Relaxed surfaces of IrNi3 (I4/mmm)

Miller indices refer to the conventional cell with roughly a = 3.6 Å, c = 7.2 Å. A slab's termination, or an adsorbate's site, needn't be the most stable one. Unless it was free, the lattice is the bulk crystal's, which may come from another functional.

A (112) slab (5 Ir and 15 Ni atoms, net moment 16.9 μB), relaxed in r2SCAN:
20
Lattice="4.4176 0 0 0 5.0617 0 0 0 22.6174" pbc="T T F"
Ir 4.412 0 7.21
Ni 2.188 1.271 7.184
Ni 0 2.531 7.166
Ni 2.188 3.79 7.184
Ni 2.962 0 9.229
Ni 0.762 1.269 9.243
Ir 2.977 2.531 9.208
Ni 0.762 3.793 9.243
Ir 1.518 0 11.309
Ni 3.726 1.267 11.309
Ni 1.518 2.531 11.309
Ni 3.726 3.795 11.309
Ni 0.074 0 13.389
Ni 2.274 1.269 13.374
Ir 0.058 2.531 13.409
Ni 2.274 3.793 13.374
Ir 3.041 0 15.407
Ni 0.847 1.271 15.434
Ni 0.847 3.79 15.434
Ni 3.036 2.531 15.451

A (101) slab (8 Ir and 24 Ni atoms, net moment 26.1 μB), relaxed in r2SCAN:
32
Lattice="4.4176 0 0 -1.5177 6.5447 0 0 0 27.1546" pbc="T T F"
Ni 1.5 5.211 7.364
Ni 2.215 2.928 8.129
Ni -0.728 6.207 8.071
Ir 2.996 0.672 8.731
Ir -0.008 3.867 8.69
Ni 0.756 1.621 9.559
Ni 2.221 4.89 9.602
Ni 0.032 5.861 10.336
Ni 2.989 2.589 10.397
Ni 3.737 0.304 11.167
Ni 0.759 3.574 11.152
Ir 1.513 1.28 11.973
Ir 2.972 4.562 11.983
Ni 3.722 2.27 12.78
Ni 0.75 5.536 12.761
Ni 1.518 3.238 13.58
Ni -1.451 6.519 13.574
Ni 2.281 0.943 14.375
Ni -0.682 4.221 14.393
Ir 0.073 1.932 15.181
Ir 1.513 5.195 15.171
Ni 2.266 2.908 15.988
Ni -0.691 6.183 16.003
Ni 3.014 0.623 16.757
Ni 0.035 3.896 16.819
Ni 0.83 1.591 17.596
Ni 2.264 4.867 17.552
Ir 3.007 2.54 18.423
Ir 0.076 5.89 18.465
Ni 3.788 0.284 19.025
Ni 0.796 3.55 19.084
Ni 2.985 4.546 19.791

A (213) slab (16 Ir and 48 Ni atoms, net moment 53.8 μB), relaxed in r2SCAN:
64
Lattice="8.0033 0 0 -1.6007 8.689 0 0 0 24.9921" pbc="T T F"
Ni 6.494 5.64 7.316
Ni -0.717 8.054 7.638
Ni 0.106 3.729 7.657
Ir 1.59 1.756 7.915
Ir 0.824 6.106 7.908
Ni 2.453 4.184 8.211
Ni 1.646 8.523 8.198
Ni 3.973 2.2 8.504
Ni 3.211 6.55 8.488
Ni 5.573 0.28 8.836
Ni 4.775 4.617 8.849
Ir 6.365 2.653 9.072
Ir 5.556 7.019 9.103
Ni -0.05 0.716 9.464
Ni -0.808 5.048 9.509
Ni -0.013 7.455 9.831
Ni 0.793 3.09 9.851
Ni 2.401 1.137 10.187
Ni 1.616 5.482 10.203
Ir 3.227 3.531 10.496
Ir 2.43 7.869 10.481
Ni 4.804 1.589 10.832
Ni 4.013 5.93 10.854
Ni 5.628 3.959 11.14
Ni 4.815 8.317 11.157
Ni 7.193 2.035 11.46
Ni 6.402 6.373 11.477
Ir 0.788 0.088 11.832
Ir 0.003 4.426 11.847
Ni 1.595 2.479 12.162
Ni 0.8 6.826 12.155
Ni 3.199 0.52 12.486
Ni 2.403 4.866 12.506
Ni 4.007 2.907 12.83
Ni 3.202 7.249 12.837
Ir 5.6 0.96 13.145
Ir 4.815 5.298 13.16
Ni 6.413 3.351 13.532
Ni 5.603 7.702 13.515
Ni -0.814 5.758 13.835
Ni -0.026 1.427 13.852
Ni -0.012 8.146 14.138
Ni 0.799 3.797 14.161
Ir 2.375 1.855 14.496
Ir 1.572 6.207 14.512
Ni 3.201 4.25 14.805
Ni 2.386 8.594 14.789
Ni 4.81 2.297 15.141
Ni 4.014 6.62 15.161
Ni 6.41 0.338 15.483
Ni 5.652 4.671 15.528
Ir 7.241 2.734 15.92
Ir 6.449 7.057 15.889
Ni 0.827 0.769 16.144
Ni 0.029 5.107 16.156
Ni 1.629 3.186 16.489
Ni 0.791 7.525 16.504
Ni 3.149 1.202 16.781
Ni 2.356 5.552 16.794
Ir 4.012 3.63 17.077
Ir 3.177 7.969 17.084
Ni 5.496 1.657 17.335
Ni 4.719 6.022 17.354
Ni 5.511 8.436 17.676

A (213) slab (8 Ir and 24 Ni atoms, net moment 26.9 μB), relaxed in r2SCAN with the first 12 atoms held:
32
Lattice="4.4176 0 0 1.4499 7.8709 0 0 0 24.6586" pbc="T T F"
Ir 1.518 3.789 10.495
Ni 3.726 5.01 10.829
Ni 1.518 6.231 11.162
Ni 3.726 7.451 11.496
Ir 4.485 0.801 11.829
Ni 2.277 2.022 12.163
Ni 4.485 3.243 12.496
Ni 2.277 4.463 12.83
Ir 4.485 5.684 13.163
Ni 2.277 6.905 13.497
Ni 3.035 0.255 13.83
Ni 0.827 1.475 14.164
Ni 4.444 7.391 7.301
Ni 0.772 0.747 7.612
Ir 2.976 1.894 7.895
Ni 0.746 3.144 8.199
Ni 2.97 4.318 8.491
Ni 5.153 5.522 8.85
Ir 2.937 6.717 9.086
Ni 3.716 0.102 9.504
Ni 1.512 1.331 9.833
Ni 3.728 2.57 10.188
Ir 3.026 2.679 14.503
Ni 0.82 3.916 14.801
Ni 3.036 5.154 15.146
Ni 5.269 6.407 15.515
Ir 3.051 7.615 15.872
Ni 3.816 0.958 16.156
Ni 1.585 2.17 16.49
Ni 3.804 3.316 16.79
Ir 1.568 4.604 17.071
Ni 3.769 5.723 17.314

A (314) slab (11 Ir and 33 Ni atoms, net moment 37 μB), relaxed in r2SCAN:
44
Lattice="4.4176 0 0 -1.5177 10.9406 0 0 0 24.8768" pbc="T T F"
Ni 0.794 0.448 7.355
Ir 2.997 1.527 7.729
Ni 0.045 7.078 7.789
Ni 0.762 2.766 8.16
Ni 2.232 8.235 8.224
Ni 2.976 3.857 8.591
Ir 0.023 9.369 8.554
Ni 0.746 5.038 9.096
Ni 2.212 10.529 9.084
Ir 2.951 6.189 9.459
Ni 1.534 0.767 9.586
Ni 0.759 7.381 10.044
Ni 3.745 1.944 10.068
Ir 1.535 3.14 10.518
Ni 2.997 8.584 10.511
Ni 3.729 4.291 11.013
Ni 0.765 9.748 10.997
Ni 1.532 5.459 11.484
Ir -1.446 10.922 11.485
Ni -0.693 6.626 11.931
Ni 2.27 1.155 11.964
Ni 0.068 2.324 12.438
Ir 1.518 7.794 12.438
Ni 2.283 3.493 12.913
Ni -0.689 8.963 12.946
Ir 0.064 4.667 13.392
Ni 1.503 10.13 13.393
Ni 0.824 0.356 13.864
Ni 2.271 5.84 13.88
Ir 3.018 1.507 14.358
Ni 0.038 7.004 14.365
Ni 0.808 2.704 14.808
Ni 2.277 8.207 14.832
Ni 3.019 3.881 15.291
Ir 0.085 9.399 15.418
Ni 0.823 5.059 15.793
Ni 2.29 10.55 15.781
Ni 1.578 0.791 16.286
Ir 3.012 6.219 16.323
Ni 3.791 1.882 16.717
Ni 0.804 7.354 16.652
Ir 1.556 3.121 17.148
Ni 2.99 8.511 17.088
Ni 3.759 4.2 17.522

A (312) slab (10 Ir and 30 Ni atoms, net moment 33.7 μB), relaxed in r2SCAN:
40
Lattice="4.4176 0 0 -1.3822 9.7195 0 0 0 24.0426" pbc="T T F"
Ni 0.685 2.418 7.307
Ni 1.503 4.859 7.274
Ni 2.265 7.317 7.332
Ir -1.367 9.705 7.281
Ir 0.056 6.627 8.145
Ni 2.967 1.77 8.165
Ni 3.742 4.191 8.244
Ni 0.818 9.078 8.205
Ni 0.771 1.123 9.343
Ir 1.558 3.541 9.309
Ni 2.299 5.951 9.361
Ni 3.046 8.397 9.351
Ir 2.953 0.459 10.391
Ni 3.736 2.882 10.4
Ni 0.072 5.33 10.366
Ni 0.82 7.728 10.378
Ni 1.528 2.222 11.503
Ni 2.284 4.651 11.489
Ir 3.03 7.079 11.493
Ni -0.63 9.51 11.489
Ir 0.073 3.999 12.549
Ni 1.575 8.856 12.539
Ni 3.733 1.568 12.554
Ni 0.819 6.427 12.553
Ni -0.633 8.196 13.643
Ir 1.532 0.899 13.652
Ni 2.283 3.35 13.665
Ni 3.032 5.748 13.677
Ni 3.715 0.235 14.7
Ni 0.057 2.681 14.691
Ni 0.804 5.127 14.681
Ir 1.545 7.537 14.734
Ni 2.285 2 15.837
Ni -0.639 6.887 15.799
Ir 3.047 4.451 15.898
Ni 0.137 9.308 15.877
Ni 0.838 3.761 16.711
Ni 2.418 8.66 16.736
Ir 0.053 1.372 16.762
Ni 1.6 6.219 16.768

A (116) slab (10 Ir and 30 Ni atoms, net moment 33.7 μB), relaxed in r2SCAN:
40
Lattice="5.0617 0 0 0 8.4117 0 0 0 24.1245" pbc="T T F"
Ni 1.247 1.969 7.313
Ni 3.814 1.969 7.313
Ir 2.531 6.123 7.292
Ni 0 6.195 7.297
Ir 0 3.919 8.141
Ni 2.531 3.857 8.193
Ni 1.272 8.032 8.231
Ni 3.79 8.032 8.231
Ni 0 1.547 9.312
Ir 2.531 1.53 9.348
Ni 1.267 5.765 9.391
Ni 3.794 5.765 9.391
Ni 1.255 3.489 10.38
Ni 3.807 3.489 10.38
Ir 0 7.705 10.433
Ni 2.531 7.684 10.442
Ni 1.262 1.209 11.52
Ni 3.8 1.209 11.52
Ni 0 5.411 11.54
Ir 2.531 5.383 11.543
Ir 0 3.135 12.581
Ni 2.531 3.108 12.585
Ni 1.269 7.31 12.604
Ni 3.793 7.31 12.604
Ni 0 0.834 13.682
Ir 2.531 0.813 13.691
Ni 1.276 5.03 13.744
Ni 3.786 5.03 13.744
Ni 1.263 2.753 14.734
Ni 3.798 2.753 14.734
Ir 0 6.989 14.776
Ni 2.531 6.972 14.812
Ni 1.259 0.486 15.894
Ni 3.803 0.486 15.894
Ni 0 4.661 15.931
Ir 2.531 4.6 15.983
Ni 2.531 2.324 16.828
Ir 0 2.396 16.833
Ni 1.284 6.549 16.811
Ni 3.778 6.549 16.811

A (314) slab (11 Ir and 33 Ni atoms, net moment 36.9 μB), relaxed in r2SCAN with the first 20 atoms held:
44
Lattice="4.4176 0 0 -1.5177 10.9406 0 0 0 25.3567" pbc="T T F"
Ni 3.726 1.94 10.519
Ni 0.759 7.41 10.519
Ir 1.518 3.11 10.999
Ni 2.968 8.581 10.999
Ni 3.726 4.281 11.479
Ni 0.759 9.752 11.479
Ni 1.518 5.452 11.959
Ir -1.45 10.923 11.959
Ni 2.277 1.153 12.438
Ni -0.691 6.623 12.438
Ni 0.068 2.324 12.918
Ir 1.518 7.794 12.918
Ni 2.277 3.495 13.398
Ni -0.691 8.965 13.398
Ir 0.068 4.666 13.878
Ni 1.518 10.136 13.878
Ni 0.827 0.366 14.358
Ni 2.277 5.837 14.358
Ir 3.035 1.537 14.838
Ni 0.068 7.008 14.838
Ni 1.501 10.208 7.317
Ni 0.783 0.451 7.758
Ir 2.982 1.562 8.176
Ni 0.019 7.02 8.234
Ni 0.753 2.762 8.634
Ni 2.202 8.213 8.7
Ir -0.021 9.321 8.987
Ni 2.976 3.895 9.073
Ni 0.744 5.042 9.586
Ni 2.209 10.543 9.572
Ni 1.527 0.761 10.044
Ir 2.941 6.205 9.967
Ni 0.821 2.704 15.286
Ni 2.313 8.226 15.343
Ni 3.034 3.912 15.789
Ir 0.086 9.367 15.839
Ni 0.843 5.056 16.295
Ni 2.296 10.545 16.263
Ni 1.59 0.762 16.745
Ir 3.03 6.252 16.749
Ni 0.822 7.359 17.06
Ni 3.805 1.864 17.188
Ir 1.56 3.103 17.628
Ni 3.756 4.194 18.005

A (100) slab (6 Ir and 18 Ni atoms, net moment 20 μB), relaxed in r2SCAN:
24
Lattice="3.5792 0 0 0 7.2415 0 0 0 23.268" pbc="T T F"
Ir 0 0 7.184
Ni 1.79 1.746 7.25
Ni 0 3.621 7.187
Ni 1.79 5.496 7.25
Ir 1.79 3.621 8.866
Ni 1.79 0 8.953
Ni 0 1.804 8.953
Ni 0 5.437 8.953
Ni 1.79 1.808 10.742
Ni 0 3.621 10.715
Ni 1.79 5.433 10.742
Ir 0 0 10.768
Ni 0 1.812 12.526
Ir 1.79 3.621 12.5
Ni 0 5.429 12.526
Ni 1.79 0 12.553
Ni 1.79 1.816 14.315
Ni 0 3.621 14.315
Ni 1.79 5.425 14.315
Ir 0 0 14.402
Ni 0 1.875 16.018
Ni 0 5.366 16.018
Ni 1.79 0 16.081
Ir 1.79 3.621 16.084

A (301) slab (18 Ir and 54 Ni atoms, net moment 59.7 μB), relaxed in r2SCAN:
72
Lattice="7.1584 0 0 -1.7896 11.0087 0 0 0 24.9147" pbc="T T F"
Ni 0 3.681 7.336
Ni 1.794 5.422 7.608
Ni 5.362 5.425 7.607
Ir 0.001 7.16 7.772
Ir 3.577 7.152 7.8
Ni 1.78 8.857 8.124
Ni 5.377 8.857 8.123
Ni 0.004 10.719 8.371
Ni 3.574 10.71 8.372
Ni 3.579 1.541 8.742
Ni -0.001 1.552 8.696
Ir 1.841 3.268 8.86
Ir 5.317 3.27 8.861
Ni 0 5.091 9.242
Ni 3.578 5.069 9.219
Ni 1.79 6.865 9.535
Ni 5.368 6.868 9.533
Ni -0.001 8.638 9.822
Ni 3.58 8.65 9.824
Ir 1.788 10.442 10.033
Ir 5.369 10.451 10.023
Ni 1.787 1.208 10.404
Ni 5.371 1.208 10.403
Ni -0.001 3.019 10.638
Ni 3.579 3.014 10.706
Ni 1.79 4.773 10.98
Ni 5.368 4.775 10.979
Ir 0.001 6.556 11.322
Ir 3.578 6.552 11.314
Ni 1.788 8.348 11.584
Ni 5.37 8.342 11.577
Ni 0.002 10.144 11.853
Ni 3.577 10.143 11.851
Ni 0 0.92 12.152
Ni 3.58 0.928 12.155
Ir 1.766 2.7 12.457
Ir 5.393 2.7 12.457
Ni 0 4.48 12.763
Ni 3.579 4.471 12.76
Ni 1.792 6.265 13.064
Ni 5.367 6.264 13.062
Ni -0.001 8.067 13.338
Ni 3.581 8.06 13.331
Ir 1.791 9.857 13.601
Ir 5.368 9.852 13.592
Ni 1.791 0.625 13.936
Ni 5.368 0.627 13.935
Ni 3.579 2.386 14.209
Ni 0.001 2.38 14.276
Ni 1.787 4.192 14.511
Ni 5.372 4.191 14.511
Ir -0.001 5.957 14.892
Ir 3.581 5.966 14.882
Ni 1.789 7.758 15.09
Ni 5.37 7.77 15.092
Ni 0.001 9.54 15.382
Ni 3.578 9.543 15.38
Ni 0 0.309 15.673
Ni 3.58 0.331 15.696
Ir 1.841 2.129 16.054
Ir 5.317 2.132 16.055
Ni 0.001 3.847 16.219
Ni 3.579 3.859 16.173
Ni 1.795 5.698 16.543
Ni 5.365 5.69 16.544
Ni -0.008 7.551 16.792
Ni 3.589 7.552 16.79
Ir 5.368 9.249 17.143
Ir 1.792 9.257 17.115
Ni 0.007 10.983 17.307
Ni 3.575 10.986 17.307
Ni 0 1.719 17.578
